Relaxed point defects in Al4AsP3 (Pmn21)

Each is one defect in a periodic cell, named by the atoms that it adds and removes. Nearby atoms may have rearranged, and its site needn't be the most stable one. Unless it was free, the lattice is the bulk crystal's, which may come from another functional.

One P vacancy (Al32As8P23, charge -3), loosely relaxed in r2SCAN:
63
Lattice="7.8043 6.7539 -6.4096 7.8043 -6.7539 -6.4096 -7.8043 6.7539 -6.4096" pbc="T T T"
As 7.789 5.719 -16.772
Al 5.823 4.487 -15.987
Al 9.763 4.502 -15.982
As 11.691 1.19 -13.676
As 3.884 1.037 -13.584
P 7.789 1.153 -13.625
P 5.809 4.442 -13.612
P 1.917 4.491 -13.608
P 9.618 4.607 -13.595
As 4.068 7.897 -13.62
P 1.972 11.234 -13.594
Al 7.582 5.94 -12.869
Al 5.858 2.249 -12.791
Al 1.895 2.255 -12.76
Al 9.678 2.353 -12.815
Al 3.888 5.597 -12.842
Al 1.988 8.987 -12.825
Al 0.018 12.406 -12.826
P -2.022 2.284 -10.498
P 3.907 -1.173 -10.414
As 7.806 -1.129 -10.438
P 11.712 -1.135 -10.423
P 1.89 2.238 -10.384
P 5.812 2.241 -10.394
P 9.74 2.246 -10.42
As 0 5.625 -10.423
P 3.907 5.618 -10.436
As 7.813 5.597 -10.379
P -1.951 9.007 -10.414
P 1.97 9.018 -10.424
Al 5.829 -2.37 -9.659
Al 3.994 7.905 -9.749
Al 9.804 -2.277 -9.584
Al 3.842 1.097 -9.649
Al 11.702 1.116 -9.645
Al 7.782 1.173 -9.597
Al -1.998 4.458 -9.567
Al 2.012 4.469 -9.588
Al 5.814 4.486 -9.58
Al 9.794 4.464 -9.568
Al 0.016 7.937 -9.604
Al -0.155 1.314 -9.307
P 5.818 -2.224 -7.254
P 7.786 -5.605 -7.198
As 3.724 1.171 -7.18
P 7.777 1.158 -7.209
P -1.842 4.314 -7.216
P 5.857 4.519 -7.188
P 2.003 4.56 -7.213
Al -0.923 1.776 -6.76
Al 7.771 -1.108 -6.477
Al 0 5.618 -6.518
Al 5.867 -4.438 -6.419
Al 3.832 -1.159 -6.406
Al 5.807 2.276 -6.393
Al -3.797 5.444 -6.396
Al 3.912 5.643 -6.396
Al 1.568 2.359 -6.339
P -1.855 2.206 -4.171
P 3.899 -1.144 -4.004
P 1.997 2.267 -3.952
Al 3.909 1.107 -3.226
Al 0.016 1.176 -3.175

One P vacancy (Al32As8P23, charge +1), relaxed in r2SCAN:
63
Lattice="7.8043 6.7539 -6.4096 7.8043 -6.7539 -6.4096 -7.8043 6.7539 -6.4096" pbc="T T T"
As 7.805 5.619 -16.785
Al 5.788 4.472 -16.007
Al 9.821 4.472 -16.007
As 3.924 1.122 -13.625
As 11.686 1.124 -13.627
P 7.804 1.163 -13.633
P 1.946 4.483 -13.625
P 5.853 4.531 -13.63
P 9.755 4.532 -13.63
As 3.941 7.86 -13.635
P 1.95 11.263 -13.623
Al 7.803 5.632 -12.869
Al 1.912 2.261 -12.789
Al 5.908 2.29 -12.795
Al 9.701 2.291 -12.795
Al 3.885 5.563 -12.792
Al 1.927 9.044 -12.798
P 3.917 -1.155 -10.428
P 11.691 -1.156 -10.428
As 7.805 -1.11 -10.416
P -1.966 2.254 -10.385
P 1.967 2.254 -10.385
P 5.852 2.264 -10.416
P 9.757 2.264 -10.416
As 0.001 5.642 -10.433
P 3.893 5.603 -10.415
As 7.804 5.657 -10.42
P -1.961 9.012 -10.421
P 1.961 9.012 -10.421
Al 3.921 1.095 -9.68
Al 11.688 1.094 -9.681
Al 3.903 7.858 -9.682
Al 5.827 -2.281 -9.603
Al 9.782 -2.281 -9.601
Al 0 1.182 -9.65
Al 7.805 1.192 -9.593
Al -1.978 4.491 -9.596
Al 1.979 4.491 -9.596
Al 5.804 4.484 -9.597
Al 9.805 4.484 -9.597
Al 0 7.945 -9.604
P 7.804 -5.613 -7.188
P 5.858 -2.27 -7.217
As 3.864 1.106 -7.224
P 7.805 1.145 -7.213
P -1.909 4.482 -7.221
P 1.911 4.484 -7.22
P 5.855 4.51 -7.213
Al 7.804 -1.116 -6.479
Al 0 5.671 -6.459
Al 7.805 5.65 -6.452
Al 5.893 -4.491 -6.379
Al 3.919 -1.192 -6.382
Al -1.858 2.258 -6.399
Al 1.866 2.264 -6.396
Al 5.879 2.29 -6.388
Al -3.884 5.551 -6.393
Al 3.885 5.554 -6.393
P 3.911 -1.151 -4.005
P -1.931 2.238 -4.017
P 1.933 2.239 -4.016
Al 3.902 1.104 -3.271
Al 0.001 1.185 -3.146

One P vacancy (Al32As8P23, charge -1), relaxed in r2SCAN:
63
Lattice="7.8043 6.7539 -6.4096 7.8043 -6.7539 -6.4096 -7.8043 6.7539 -6.4096" pbc="T T T"
As 7.805 5.47 -16.918
Al 5.78 4.422 -16.036
Al 9.83 4.422 -16.036
Al 3.942 7.866 -16.037
P 5.856 4.509 -13.667
P 9.754 4.508 -13.666
P 1.963 11.254 -13.694
As 3.893 1.136 -13.606
As 11.716 1.137 -13.608
P 7.803 1.196 -13.639
P 1.951 4.505 -13.582
As 4.14 7.932 -13.578
Al 7.805 5.899 -13.341
Al 5.895 2.302 -12.796
Al 9.713 2.3 -12.795
Al 3.928 5.607 -12.815
Al 2.005 9.031 -12.836
Al 1.887 2.26 -12.724
As 7.805 5.731 -10.648
P 3.913 -1.143 -10.419
As 7.804 -1.122 -10.415
P 11.696 -1.143 -10.418
P 9.771 2.25 -10.408
P 5.838 2.25 -10.408
As 0 5.619 -10.408
P 3.878 5.576 -10.425
P -1.979 8.965 -10.448
P 1.98 8.965 -10.447
P -1.858 2.168 -10.317
P 1.859 2.167 -10.316
Al 5.85 4.517 -9.686
Al 9.759 4.517 -9.686
Al 3.917 7.836 -9.669
Al 5.814 -2.278 -9.56
Al 9.794 -2.279 -9.563
Al 3.863 1.112 -9.627
Al 7.804 1.182 -9.595
Al -1.971 4.428 -9.569
Al 1.971 4.428 -9.569
Al 0.001 7.936 -9.617
Al 0 0.852 -9.321
P 5.839 4.499 -7.284
P 7.806 -5.63 -7.181
P 5.853 -2.249 -7.17
As 3.663 1.181 -7.167
P 7.805 1.162 -7.21
P -1.924 4.534 -7.195
P 1.928 4.534 -7.196
Al 7.805 -1.094 -6.454
Al 7.804 5.597 -6.519
Al 0.002 5.709 -6.481
Al 3.876 -1.146 -6.406
Al 5.801 2.276 -6.427
Al -3.898 5.575 -6.396
Al 3.899 5.577 -6.395
Al 5.919 -4.495 -6.315
Al -1.419 2.367 -6.293
Al 1.424 2.368 -6.293
P 3.926 -1.177 -4.016
P -1.948 2.262 -3.951
P 1.95 2.26 -3.951
Al 3.89 1.082 -3.258
Al 0 1.187 -3.145

One P vacancy (Al32As8P23, charge -2, atomic moments summing to 0.3 μB), relaxed in r2SCAN:
63
Lattice="7.8043 6.7539 -6.4096 7.8043 -6.7539 -6.4096 -7.8043 6.7539 -6.4096" pbc="T T T"
As 7.805 5.6 -16.849
Al 3.95 7.863 -16.055
Al 5.811 4.453 -16.017
Al 9.797 4.455 -16.015
As 3.892 1.122 -13.624
As 11.718 1.138 -13.619
P 7.805 1.175 -13.635
P 1.952 4.507 -13.611
P 5.872 4.5 -13.643
P 9.712 4.522 -13.64
As 4.143 7.918 -13.595
P 1.966 11.248 -13.648
Al 7.773 5.975 -13.167
Al 1.901 2.269 -12.754
Al 5.892 2.294 -12.8
Al 9.711 2.308 -12.8
Al 3.938 5.593 -12.825
Al 2.012 9.019 -12.823
As 7.805 5.658 -10.532
P 3.908 -1.153 -10.419
P 11.702 -1.151 -10.419
As 7.804 -1.127 -10.429
P -1.882 2.198 -10.361
P 1.898 2.205 -10.375
P 5.838 2.24 -10.406
P 9.775 2.241 -10.406
As 0 5.617 -10.417
P 3.894 5.588 -10.428
P -1.973 8.982 -10.437
P 1.974 8.983 -10.434
Al 3.929 7.851 -9.682
Al 5.815 -2.299 -9.589
Al 9.793 -2.301 -9.595
Al 3.859 1.109 -9.647
Al 7.807 1.176 -9.598
Al -1.984 4.433 -9.574
Al 1.988 4.438 -9.58
Al 5.842 4.494 -9.634
Al 9.768 4.493 -9.632
Al 0 7.931 -9.615
Al 0.019 1.05 -9.211
P 7.807 -5.622 -7.195
P 5.846 -2.247 -7.195
As 3.659 1.165 -7.187
P 7.803 1.16 -7.209
P -1.927 4.484 -7.199
P 1.938 4.515 -7.206
P 5.841 4.498 -7.24
Al 7.802 -1.103 -6.467
Al 7.807 5.616 -6.468
Al -0.001 5.671 -6.501
Al 3.857 -1.16 -6.413
Al -1.343 2.263 -6.374
Al 1.353 2.303 -6.401
Al 5.79 2.269 -6.415
Al -3.881 5.562 -6.395
Al 3.89 5.577 -6.394
Al 5.913 -4.484 -6.336
P 3.914 -1.17 -4.016
P -1.938 2.248 -4.004
P 1.938 2.248 -4.02
Al 3.875 1.095 -3.278
Al 0.002 1.168 -3.163

One As vacancy (Al32As7P24, charge -3), loosely relaxed in r2SCAN:
63
Lattice="7.8043 6.7539 -6.4096 7.8043 -6.7539 -6.4096 -7.8043 6.7539 -6.4096" pbc="T T T"
As 7.823 5.622 -16.831
Al 5.86 4.389 -16.02
Al 9.833 4.499 -15.994
P 2.019 4.462 -13.7
As 3.905 1.115 -13.62
As 11.711 1.122 -13.645
P 7.801 1.178 -13.582
P 5.879 4.51 -13.624
P 9.797 4.512 -13.596
As 3.905 7.865 -13.634
P 1.945 11.258 -13.616
Al 7.832 5.656 -12.878
Al 1.913 2.286 -12.774
Al 5.901 2.29 -12.78
Al 9.716 2.27 -12.787
Al 3.907 5.564 -12.77
Al 1.91 9.025 -12.781
Al 0.183 5.546 -12.566
P 11.732 -1.226 -10.468
P 3.919 -1.07 -10.377
As 7.825 -1.116 -10.395
P -2.004 2.203 -10.417
P 9.764 2.235 -10.395
P 5.827 2.27 -10.396
P 1.85 2.451 -10.426
P 3.733 5.598 -10.423
As 7.822 5.609 -10.41
P -1.817 8.883 -10.393
P 1.997 9.056 -10.407
Al 0.901 5.067 -9.995
Al 11.704 1.035 -9.687
Al 0.004 1.213 -9.652
Al 3.793 1.232 -9.69
Al 3.915 7.836 -9.723
Al 9.824 -2.318 -9.624
Al -1.626 4.434 -9.567
Al 5.704 4.516 -9.621
Al 9.89 4.474 -9.593
Al 0.215 7.622 -9.581
Al 5.834 -2.246 -9.541
Al 7.792 1.181 -9.537
P 1.846 4.555 -7.379
P 7.807 -5.606 -7.23
P 5.942 -2.23 -7.159
P -0.002 1.15 -7.24
As 3.891 1.145 -7.213
P 7.831 1.074 -7.156
P -1.974 4.494 -7.166
P 5.835 4.485 -7.221
Al 1.887 2.371 -6.46
Al 3.808 5.536 -6.468
Al 7.784 5.645 -6.48
Al 5.889 -4.47 -6.379
Al 3.97 -1.173 -6.362
Al 5.927 2.246 -6.374
Al -1.908 2.283 -6.382
Al -3.901 5.568 -6.352
Al -0.012 5.657 -6.448
P 1.996 2.221 -4.055
P 4.075 -1.198 -3.976
P -1.926 2.272 -3.991
Al 3.971 1.075 -3.282
Al 0.031 1.18 -3.203

One As vacancy (Al32As7P24, charge +1), relaxed in r2SCAN:
63
Lattice="7.8043 6.7539 -6.4096 7.8043 -6.7539 -6.4096 -7.8043 6.7539 -6.4096" pbc="T T T"
As 7.805 5.624 -16.844
Al 5.833 4.458 -16.003
Al 9.776 4.458 -16.002
As 3.892 1.127 -13.622
P 7.804 1.123 -13.636
As 11.719 1.127 -13.622
P 1.953 4.504 -13.582
P 5.861 4.489 -13.624
P 9.749 4.489 -13.623
As 3.92 7.884 -13.636
P 1.955 11.247 -13.624
Al 7.805 5.639 -12.878
Al 1.897 2.266 -12.802
Al 5.889 2.269 -12.804
Al 9.721 2.268 -12.805
Al 3.923 5.585 -12.808
Al 1.935 9.031 -12.802
P 3.879 -1.149 -10.419
As 7.806 -1.113 -10.396
P 11.731 -1.149 -10.418
P 5.847 2.247 -10.418
P 9.763 2.246 -10.419
P -1.913 2.287 -10.425
P 1.915 2.288 -10.426
P 3.871 5.626 -10.43
As 7.806 5.636 -10.419
P -1.947 8.961 -10.423
P 1.95 8.962 -10.425
Al 3.882 1.128 -9.679
Al 11.727 1.128 -9.68
Al 3.922 7.873 -9.668
Al 5.813 -2.254 -9.583
Al 9.797 -2.256 -9.582
Al 0.001 1.167 -9.586
Al 7.805 1.181 -9.58
Al -1.951 4.511 -9.607
Al 1.949 4.512 -9.609
Al 5.796 4.465 -9.593
Al 9.815 4.464 -9.592
Al 0.002 7.902 -9.599
P 7.805 -5.615 -7.23
P 5.854 -2.25 -7.172
P 0 1.139 -7.212
As 3.887 1.131 -7.226
P 7.805 1.156 -7.172
P -1.921 4.523 -7.228
P 1.922 4.523 -7.229
P 5.851 4.493 -7.215
Al 7.806 -1.103 -6.513
Al 7.805 5.639 -6.483
Al 5.91 -4.488 -6.392
Al 3.884 -1.168 -6.398
Al -1.897 2.287 -6.4
Al 1.899 2.287 -6.402
Al 5.872 2.278 -6.391
Al -3.901 5.576 -6.397
Al 3.903 5.576 -6.397
Al 0.001 5.652 -6.431
P 3.934 -1.128 -4.02
P -1.953 2.278 -4.014
P 1.954 2.277 -4.015
Al 3.884 1.12 -3.259
Al 0.001 1.196 -3.198

One As vacancy (Al32As7P24, charge -1), relaxed in r2SCAN:
63
Lattice="7.8043 6.7539 -6.4096 7.8043 -6.7539 -6.4096 -7.8043 6.7539 -6.4096" pbc="T T T"
As 7.81 5.648 -16.833
Al 5.877 4.362 -15.998
Al 9.8 4.48 -16.031
As 11.689 1.078 -13.65
P 7.813 1.142 -13.573
As 3.875 1.151 -13.617
P 5.814 4.484 -13.612
P 9.697 4.482 -13.64
As 3.92 7.885 -13.635
P 1.956 11.218 -13.632
P 1.824 4.553 -13.514
Al 7.763 5.643 -12.885
Al 1.88 2.322 -12.75
Al 5.895 2.267 -12.778
Al 9.716 2.26 -12.781
Al 3.856 5.579 -12.785
Al 1.9 8.984 -12.788
Al -0.286 5.472 -12.551
P 3.86 -1.07 -10.482
P -1.956 2.259 -10.476
P 11.741 -1.211 -10.371
As 7.786 -1.126 -10.392
P 9.747 2.212 -10.388
P 5.854 2.255 -10.385
P 1.864 2.522 -10.371
P 3.918 5.644 -10.411
As 7.813 5.634 -10.417
P -1.763 8.813 -10.357
P 2.01 9.002 -10.415
Al -1.733 4.624 -10.087
Al 11.732 1.093 -9.676
Al 3.818 1.235 -9.691
Al 3.986 7.903 -9.722
Al 5.761 -2.237 -9.639
Al 0.011 1.237 -9.626
Al 9.828 4.448 -9.601
Al 5.806 4.476 -9.566
Al 9.764 -2.26 -9.514
Al 7.784 1.136 -9.5
Al 1.782 4.979 -9.523
Al 0.323 7.536 -9.513
P -1.867 4.568 -7.452
P 5.715 -2.318 -7.291
P 7.811 -5.607 -7.233
P 0.008 1.145 -7.235
As 3.893 1.139 -7.226
P 1.941 4.522 -7.167
P 5.868 4.466 -7.175
P 7.784 1.012 -7.09
Al -1.881 2.359 -6.496
Al -3.855 5.568 -6.482
Al 7.82 5.642 -6.477
Al 5.86 -4.523 -6.436
Al 3.825 -1.178 -6.43
Al 1.909 2.293 -6.389
Al 3.903 5.545 -6.354
Al -0.002 5.653 -6.43
Al 5.917 2.229 -6.328
P 3.912 -1.141 -4.056
P -1.898 2.309 -4.09
P 2.007 2.279 -3.994
Al 3.962 1.106 -3.271
Al 0.039 1.208 -3.21

One As vacancy (Al32As7P24, charge -2, atomic moments summing to 0.3 μB), loosely relaxed in r2SCAN:
63
Lattice="7.8043 6.7539 -6.4096 7.8043 -6.7539 -6.4096 -7.8043 6.7539 -6.4096" pbc="T T T"
As 7.816 5.624 -16.834
Al 5.849 4.408 -16.018
Al 9.802 4.46 -15.991
P 2.057 4.444 -13.729
As 3.905 1.107 -13.624
As 11.719 1.125 -13.636
P 7.804 1.16 -13.564
P 5.888 4.498 -13.624
P 9.798 4.503 -13.596
As 3.909 7.874 -13.633
P 1.95 11.246 -13.609
Al 7.834 5.649 -12.876
Al 1.915 2.277 -12.8
Al 5.894 2.279 -12.779
Al 9.724 2.27 -12.782
Al 3.919 5.566 -12.796
Al 1.904 9.012 -12.776
Al 0.234 5.518 -12.618
P 11.749 -1.177 -10.472
P 3.892 -1.1 -10.376
As 7.826 -1.12 -10.388
P 9.763 2.24 -10.391
P -1.95 2.3 -10.406
P 5.828 2.255 -10.393
P 1.845 2.434 -10.442
P 3.712 5.608 -10.436
As 7.796 5.617 -10.407
P -1.86 8.895 -10.394
P 1.929 8.983 -10.393
Al 1.142 4.95 -10.061
Al 11.736 1.098 -9.685
Al 3.799 1.215 -9.683
Al 3.894 7.847 -9.707
Al 9.84 -2.297 -9.646
Al -0.002 1.206 -9.639
Al 5.69 4.494 -9.611
Al 9.867 4.475 -9.587
Al 5.832 -2.243 -9.537
Al 7.799 1.171 -9.531
Al -1.656 4.567 -9.528
Al 0.081 7.623 -9.535
P 1.86 4.555 -7.384
P 7.803 -5.609 -7.228
P 5.954 -2.222 -7.15
P 0.002 1.143 -7.236
As 3.893 1.14 -7.217
P -1.953 4.502 -7.15
P 5.84 4.476 -7.22
P 7.832 1.058 -7.146
Al 1.89 2.364 -6.469
Al 3.827 5.541 -6.466
Al 7.789 5.64 -6.484
Al 5.899 -4.458 -6.376
Al 3.97 -1.174 -6.367
Al 5.924 2.237 -6.378
Al -1.904 2.278 -6.386
Al -3.901 5.567 -6.354
Al 0.007 5.648 -6.426
P 1.969 2.241 -4.067
P 4.048 -1.17 -3.978
P -1.953 2.278 -3.995
Al 3.927 1.097 -3.284
Al 0.008 1.192 -3.202

One Al vacancy (Al31As8P24, charge -3), loosely relaxed in r2SCAN:
63
Lattice="7.8043 6.7539 -6.4096 7.8043 -6.7539 -6.4096 -7.8043 6.7539 -6.4096" pbc="T T T"
As 7.805 5.63 -16.825
Al 5.794 4.475 -16.003
Al 9.817 4.476 -16.003
As 3.911 1.121 -13.616
P 7.806 1.099 -13.587
As 11.699 1.119 -13.617
P 1.945 4.496 -13.618
P 5.846 4.515 -13.621
P 9.762 4.516 -13.621
As 3.894 7.863 -13.632
P 1.936 11.256 -13.619
Al 7.805 5.662 -12.893
Al 1.923 2.276 -12.801
Al 5.97 2.262 -12.834
Al 9.642 2.262 -12.833
Al 3.89 5.57 -12.794
Al 1.907 9.026 -12.801
As 7.805 -1.121 -10.602
P 3.915 -1.157 -10.423
P 11.696 -1.157 -10.422
P -1.954 2.256 -10.419
P 1.956 2.256 -10.419
P 5.861 2.252 -10.422
P 9.749 2.251 -10.421
As 0 5.631 -10.402
P 3.902 5.606 -10.414
As 7.806 5.632 -10.423
P -1.952 9.004 -10.417
P 1.954 9.004 -10.416
Al 3.912 1.101 -9.692
Al 11.699 1.101 -9.692
Al 3.916 7.87 -9.665
Al 5.905 -2.223 -9.612
Al 9.705 -2.223 -9.612
Al 7.805 1.078 -9.614
Al 0.001 1.19 -9.585
Al 5.812 4.465 -9.595
Al 9.8 4.465 -9.595
Al -1.999 4.475 -9.5
Al 2 4.475 -9.501
Al 0.001 7.942 -9.495
P 7.805 -5.604 -7.221
P 5.863 -2.258 -7.207
As 3.911 1.108 -7.223
P 7.805 1.141 -7.211
P 0.002 1.162 -7.208
P -1.92 4.525 -7.183
P 1.922 4.525 -7.184
P 5.872 4.502 -7.21
Al 7.806 5.647 -6.471
Al 5.882 -4.478 -6.392
Al 3.916 -1.185 -6.385
Al 7.806 -1.112 -6.437
Al -1.932 2.35 -6.426
Al 5.899 2.272 -6.392
Al 1.935 2.351 -6.426
Al -3.851 5.522 -6.423
Al 3.853 5.521 -6.423
P 3.905 -1.147 -4.006
P -1.956 2.269 -4.015
P 1.958 2.268 -4.015
Al 3.89 1.116 -3.256
Al 0.001 1.199 -3.209

One Al vacancy (Al31As8P24, charge -2, atomic moments summing to 0.5 μB), relaxed in r2SCAN:
63
Lattice="7.8043 6.7539 -6.4096 7.8043 -6.7539 -6.4096 -7.8043 6.7539 -6.4096" pbc="T T T"
As 7.805 5.625 -16.822
Al 5.792 4.478 -15.998
Al 9.82 4.479 -15.999
As 3.928 1.133 -13.614
P 7.808 1.076 -13.588
As 11.683 1.135 -13.615
P 1.937 4.493 -13.613
P 5.842 4.513 -13.616
P 9.769 4.516 -13.617
As 3.887 7.867 -13.625
P 1.959 11.273 -13.62
Al 7.805 5.643 -12.89
Al 1.923 2.272 -12.804
Al 5.989 2.263 -12.833
Al 9.624 2.266 -12.833
Al 3.886 5.568 -12.796
Al 1.908 9.045 -12.793
As 7.807 -1.124 -10.622
P 3.93 -1.153 -10.412
P 11.681 -1.153 -10.409
P -1.954 2.245 -10.422
P 1.955 2.245 -10.422
P 5.872 2.248 -10.426
P 9.74 2.249 -10.425
P 3.896 5.611 -10.414
As 7.805 5.625 -10.42
As -0.002 5.66 -10.408
P -1.955 9.009 -10.412
P 1.958 9.009 -10.412
Al 3.922 1.108 -9.687
Al 11.689 1.109 -9.685
Al 3.912 7.873 -9.664
Al 5.923 -2.218 -9.606
Al 9.688 -2.218 -9.604
Al 7.806 1.068 -9.618
Al 0 1.181 -9.587
Al -1.982 4.469 -9.564
Al 1.98 4.472 -9.571
Al 5.804 4.46 -9.597
Al 9.807 4.461 -9.597
Al 0.002 7.97 -9.484
P 7.805 -5.604 -7.223
P 5.868 -2.259 -7.206
P -0.002 1.145 -7.205
As 3.917 1.117 -7.217
P 7.804 1.168 -7.216
P -1.958 4.459 -7.231
P 1.97 4.455 -7.235
P 5.845 4.519 -7.21
Al 7.805 -1.091 -6.457
Al 7.805 5.655 -6.464
Al 5.884 -4.48 -6.394
Al 3.919 -1.183 -6.387
Al -1.919 2.298 -6.394
Al 1.915 2.294 -6.39
Al 5.897 2.291 -6.383
Al -3.839 5.569 -6.39
Al 3.845 5.575 -6.386
P 3.91 -1.143 -4.005
P -1.952 2.274 -4.003
P 1.954 2.273 -4
Al 3.895 1.118 -3.253
Al 0 1.19 -3.203

One interstitial P atom (Al32As8P25, charge +1), loosely relaxed in r2SCAN:
65
Lattice="7.8043 6.7539 -6.4096 7.8043 -6.7539 -6.4096 -7.8043 6.7539 -6.4096" pbc="T T T"
As 7.856 5.686 -16.601
Al 3.964 7.848 -16.034
Al 5.78 4.399 -15.937
Al 9.883 4.441 -15.929
P 6.974 6.727 -14.466
As 3.857 1.079 -13.63
P 7.834 1.133 -13.591
As 11.741 1.108 -13.636
P 5.72 4.234 -13.559
P 9.828 4.405 -13.574
P 1.947 4.55 -13.629
As 3.94 7.875 -13.583
P 1.892 11.249 -13.56
Al 1.945 2.333 -12.86
Al 7.763 5.217 -12.861
Al 3.913 5.546 -12.759
Al 1.913 9.017 -12.763
Al 5.855 2.082 -12.722
Al 9.766 2.204 -12.738
P -2.018 2.349 -10.503
P 2.104 2.331 -10.495
P 3.922 -1.15 -10.395
As 7.833 -1.115 -10.419
P 11.754 -1.146 -10.391
P 5.885 2.229 -10.359
P 9.801 2.238 -10.359
As 0.018 5.622 -10.396
P 3.94 5.626 -10.393
As 7.81 5.635 -10.447
P -1.918 8.975 -10.409
P 1.962 9.007 -10.392
Al 0.043 1.558 -9.823
Al 3.928 7.877 -9.677
Al 5.849 -2.254 -9.592
Al 9.82 -2.249 -9.59
Al 3.946 1.088 -9.642
Al 7.845 1.169 -9.558
Al -2.006 4.531 -9.579
Al 2.032 4.517 -9.567
Al 5.834 4.476 -9.57
Al 9.788 4.475 -9.559
Al 0.027 7.919 -9.557
P 0.062 1.875 -7.484
P 7.81 -5.566 -7.218
P 5.861 -2.209 -7.222
As 3.936 1.102 -7.195
P 7.83 1.137 -7.187
P 5.872 4.494 -7.171
P -2.018 4.637 -7.206
P 1.993 4.558 -7.19
Al 5.876 -4.423 -6.452
Al 0.01 5.648 -6.457
Al 7.772 5.707 -6.46
Al 7.807 -1.103 -6.444
Al 5.932 2.261 -6.371
Al -1.973 2.456 -6.391
Al -3.982 5.59 -6.355
Al 3.942 5.595 -6.361
Al 3.914 -1.186 -6.342
Al 2.062 2.353 -6.338
P 3.878 -1.129 -3.982
P -1.929 2.281 -4.02
P 1.984 2.272 -3.98
Al 3.923 1.11 -3.252
Al 0.018 1.197 -3.215

One interstitial P atom (Al32As8P25, charge +3), loosely relaxed in r2SCAN:
65
Lattice="7.8043 6.7539 -6.4096 7.8043 -6.7539 -6.4096 -7.8043 6.7539 -6.4096" pbc="T T T"
As 7.832 5.648 -16.863
Al 9.786 4.35 -15.927
Al 5.684 4.399 -15.943
P 1.949 4.562 -13.653
As 3.917 1.137 -13.617
P 7.812 1.138 -13.63
As 11.698 1.113 -13.631
P 5.861 4.503 -13.612
P 9.747 4.49 -13.59
As 3.904 7.885 -13.631
P 1.949 11.243 -13.619
Al 1.897 2.353 -12.924
Al 7.807 5.641 -12.865
Al 5.927 2.277 -12.804
Al 9.716 2.255 -12.788
Al 3.908 5.596 -12.815
Al 1.91 9.012 -12.807
P 2.027 0.036 -11.347
P 3.819 -1.091 -10.476
P 1.941 2.148 -10.469
As 7.798 -1.096 -10.44
P 11.711 -1.132 -10.433
P -1.994 2.267 -10.441
P 5.899 2.279 -10.434
P 9.76 2.261 -10.415
As -0.011 5.602 -10.448
P 3.919 5.587 -10.441
As 7.802 5.643 -10.415
P -1.942 8.991 -10.414
P 1.953 8.958 -10.433
Al 11.69 1.118 -9.667
Al 3.895 7.839 -9.661
Al 9.795 -2.265 -9.616
Al 4.037 1.181 -9.58
Al 7.827 1.197 -9.581
Al -2 4.473 -9.604
Al 5.827 4.487 -9.596
Al 9.794 4.483 -9.611
Al 0.005 7.908 -9.585
Al 5.949 -2.351 -9.538
Al -0.12 1.227 -9.524
Al 1.999 4.619 -9.542
P 7.789 -5.599 -7.217
P 5.85 -2.245 -7.203
P 0.001 1.137 -7.187
As 3.895 1.112 -7.175
P 7.796 1.159 -7.213
P -1.9 4.471 -7.234
P 1.952 4.491 -7.203
P 5.827 4.481 -7.227
Al 7.763 5.622 -6.567
Al 7.8 -1.084 -6.488
Al -3.844 5.531 -6.516
Al 0.006 5.651 -6.484
Al 5.867 -4.481 -6.403
Al 3.893 -1.194 -6.378
Al -1.92 2.265 -6.395
Al 1.903 2.276 -6.383
Al 5.899 2.276 -6.389
Al 3.907 5.576 -6.398
P 3.904 -1.145 -4.003
P -1.98 2.247 -4.017
P 1.948 2.267 -4.008
Al 3.881 1.106 -3.288
Al 0.001 1.19 -3.202

One interstitial P atom (Al32As8P25, charge -1), loosely relaxed in r2SCAN:
65
Lattice="7.8043 6.7539 -6.4096 7.8043 -6.7539 -6.4096 -7.8043 6.7539 -6.4096" pbc="T T T"
As 7.758 5.653 -16.861
Al 5.786 4.472 -16.042
Al 9.715 4.474 -16.001
As 3.893 1.094 -13.681
P 7.765 1.121 -13.683
P 5.833 4.523 -13.675
As 11.673 1.145 -13.634
P 1.951 4.482 -13.617
P 9.694 4.481 -13.615
As 3.885 7.867 -13.62
P 1.906 11.245 -13.644
Al 7.76 5.65 -12.851
Al 1.919 2.252 -12.789
Al 5.874 2.313 -12.808
Al 9.645 2.254 -12.784
Al 3.898 5.558 -12.767
Al 1.893 9.034 -12.808
P 4.676 2.663 -10.711
P 6.924 2.663 -10.692
P 11.697 -1.131 -10.452
P -1.983 8.996 -10.463
P 3.838 -1.193 -10.435
As 7.801 -1.165 -10.438
P -1.989 2.279 -10.435
P 1.758 2.265 -10.416
P 9.882 2.262 -10.416
As -0.019 5.615 -10.426
P 3.867 5.757 -10.404
As 7.784 5.789 -10.401
P 1.884 9.043 -10.435
Al 11.759 1.108 -9.663
Al 3.854 7.969 -9.677
Al 9.817 -2.273 -9.593
Al 5.78 -2.245 -9.594
Al 3.613 1 -9.62
Al -0.12 1.187 -9.578
Al -2.021 4.484 -9.597
Al 2.014 4.486 -9.619
Al 5.778 4.53 -9.645
Al 9.728 4.493 -9.619
Al -0.03 7.916 -9.633
Al 8.023 1.071 -9.534
P 5.828 4.48 -7.265
P 7.781 -5.588 -7.225
P 5.83 -2.251 -7.221
As 3.857 1.08 -7.203
P 7.802 1.107 -7.193
P -0.038 1.152 -7.207
P -1.975 4.495 -7.218
P 1.935 4.493 -7.235
Al 7.797 -1.147 -6.46
Al -0.017 5.644 -6.502
Al 7.766 5.65 -6.51
Al 5.869 -4.476 -6.402
Al 3.857 -1.222 -6.386
Al -1.941 2.284 -6.384
Al 1.881 2.282 -6.4
Al 5.868 2.261 -6.442
Al -3.942 5.567 -6.419
Al 3.885 5.578 -6.431
P 3.868 -1.162 -4.019
P -1.981 2.315 -4.008
P 1.974 2.296 -4.027
Al 3.875 1.087 -3.301
Al 0.001 1.298 -3.188
